Relaxed crystal structures

Li2FeSiO4 (Pnma), relaxed in r2SCAN+U:
{"group": "Pnma", "cell": {"a": 10.585, "b": 6.304, "c": 5.025}, "sites": [["Li", "8d", 0.1689, 0.0056, 0.2086], ["Fe", "4c", 0.4165, 0.25, 0.2977], ["Si", "4c", 0.0837, 0.25, 0.6954], ["O", "4c", 0.0912, 0.25, 0.3698], ["O", "4c", 0.4351, 0.25, 0.7177], ["O", "8d", 0.1562, 0.0389, 0.809]]}

Li2FeSiO4 (Pmn21), relaxed in r2SCAN+U:
{"group": "Pmn2_1", "cell": {"a": 6.281, "b": 5.305, "c": 4.926}, "sites": [["Li", "4b", 0.2501, 0.3312, 0.985], ["Fe", "2a", 0.5, 0.8211, 0.9781], ["Si", "2a", 0, 0.8305, 0.9941], ["O", "4b", 0.2136, 0.6856, 0.883], ["O", "2a", 0, 0.1264, 0.8965], ["O", "2a", 0.5, 0.1793, 0.8256]]}

Li2FeSiO4 (Pc), relaxed in r2SCAN+U:
{"group": "Pn", "cell": {"a": 6.185, "b": 5.446, "c": 4.949, "beta": 90.48}, "sites": [["Li", "2a", 0.5, 0.8465, 0.985], ["Li", "2a", 0.7508, 0.3177, 0.9879], ["Fe", "2a", 0.2398, 0.3357, 0.9803], ["Si", "2a", -0.0015, 0.8265, 0.9937], ["O", "2a", 0.219, 0.6891, 0.8883], ["O", "2a", 0.7817, 0.6757, 0.8948], ["O", "2a", 0.9968, 0.1089, 0.8816], ["O", "2a", 0.5006, 0.1714, 0.8241]]}

Li2FeSiO4 (P4/nmm), relaxed in r2SCAN+U:
{"group": "P4/nmm", "origin": 2, "cell": {"a": 6.589, "c": 4.134}, "sites": [["Li", "4e", 0, 0, 0.5], ["Fe", "2c", 0.25, 0.25, 0.1455], ["Si", "2a", 0.75, 0.25, 0], ["O", "8i", 0.25, 0.5459, 0.2252]]}

Li2FeSiO4 (P21), relaxed in r2SCAN+U:
{"group": "P2_1", "cell": {"a": 5.437, "b": 4.973, "c": 6.187, "beta": 88.49}, "sites": [["Li", "2a", 0.8459, 0.985, 0.2731], ["Li", "2a", 0.3341, 0.9842, 0.4959], ["Fe", "2a", 0.3203, 0.9868, -0.016], ["Si", "2a", 0.8233, 0.9912, 0.7436], ["O", "2a", 0.6828, 0.8996, 0.9778], ["O", "2a", 0.6762, 0.8774, 0.5408], ["O", "2a", 0.1062, 0.8784, 0.7477], ["O", "2a", 0.1721, 0.8199, 0.2511]]}

Li2FeSiO4 (P21), relaxed in HSE06:
{"group": "P2_1", "cell": {"a": 5.431, "b": 4.98, "c": 6.198, "beta": 88.53}, "sites": [["Li", "2a", 0.8481, 0.9858, 0.2743], ["Li", "2a", 0.335, 0.985, 0.4956], ["Fe", "2a", 0.3201, 0.987, -0.015], ["Si", "2a", 0.8228, 0.9908, 0.7447], ["O", "2a", 0.6817, 0.8974, 0.9773], ["O", "2a", 0.6779, 0.8777, 0.541], ["O", "2a", 0.1066, 0.8808, 0.7494], ["O", "2a", 0.1748, 0.8188, 0.2501]]}

CaFeSiO4 (Pnma), relaxed in r2SCAN+U:
{"group": "Pbnm", "cell": {"a": 4.863, "b": 11.188, "c": 6.427}, "sites": [["Fe", "4a", 0, 0, 0], ["Ca", "4c", 0.9862, 0.276, 0.25], ["Si", "4c", 0.4206, 0.0833, 0.25], ["O", "4c", 0.7566, 0.0776, 0.25], ["O", "4c", 0.2284, 0.451, 0.25], ["O", "8d", 0.2895, 0.1508, 0.0473]]}

K2FeSiO4 (Pc), relaxed in r2SCAN+U:
{"group": "Pn", "cell": {"a": 8.113, "b": 5.443, "c": 5.301, "beta": 88.56}, "sites": [["K", "2a", 0.497, 0.6933, 0.99], ["K", "2a", 0.7436, 0.221, 1.0046], ["Fe", "2a", 0.2458, 0.2525, 0.0078], ["Si", "2a", -0.003, 0.7874, 0.0059], ["O", "2a", 0.1483, 0.5916, 0.9819], ["O", "2a", 0.8349, 0.6954, 0.854], ["O", "2a", 0.0604, 0.0507, 0.8872], ["O", "2a", 0.9454, 0.8347, 0.3033]]}

Li2FeSiO4 (I-42m), relaxed in r2SCAN+U:
{"group": "I-42m", "cell": {"a": 4.42, "c": 8.419}, "sites": [["Li", "4d", 0, 0.5, 0.25], ["Fe", "2b", 0, 0, 0.5], ["Si", "2a", 0, 0, 0], ["O", "8i", 0.2142, 0.2142, 0.1122]]}

Cs2FeSiO4 (Pc), relaxed in r2SCAN+U:
{"group": "Pn", "cell": {"a": 8.573, "b": 5.738, "c": 5.677, "beta": 89.52}, "sites": [["Cs", "2a", 0.498, 0.7222, 0.995], ["Cs", "2a", 0.7483, 0.2294, -0.004], ["Fe", "2a", 0.2457, 0.2437, 0.0015], ["Si", "2a", -0.0057, 0.7548, 0.0026], ["O", "2a", 0.1072, 0.5256, 1.0068], ["O", "2a", 0.856, 0.7176, 0.809], ["O", "2a", 0.0957, -0.0123, 0.9321], ["O", "2a", 0.9172, 0.7958, 0.2652]]}
